Relaxed surfaces of Cr2Se2S (C2/c)

Miller indices refer to the conventional cell with roughly a = 10.8 Å, b = 6.2 Å, c = 6.7 Å, beta = 122.4°. A slab's termination, or an adsorbate's site, needn't be the most stable one. Unless it was free, the lattice is the bulk crystal's, which may come from another functional.

A (001) slab (8 Cr, 4 S and 8 Se atoms, net moment 24 μB), relaxed in r2SCAN+rVV10:
20
Lattice="6.2398 0 0 -3.1327 5.3964 0 0 0 25.0168" pbc="T T F"
Se 3.544 0.853 8.189
Se 0.538 2.61 8.182
S -2.586 4.502 8.336
Cr 4.647 2.675 9.435
Cr 1.588 4.469 9.44
Cr 1.494 0.829 9.633
S 5.641 0.865 11.011
Se 2.621 2.667 11.1
Se -0.483 4.43 11.087
Cr 4.741 2.57 12.506
Cr 1.62 4.545 12.51
Se 0.605 2.685 13.93
Se -2.499 4.448 13.916
S 3.853 0.854 14.005
Cr 1.761 0.89 15.384
Cr -1.466 2.647 15.577
Cr 1.715 4.441 15.581
S 2.707 2.614 16.681
Se -0.29 0.866 16.828
Se -0.416 4.505 16.835
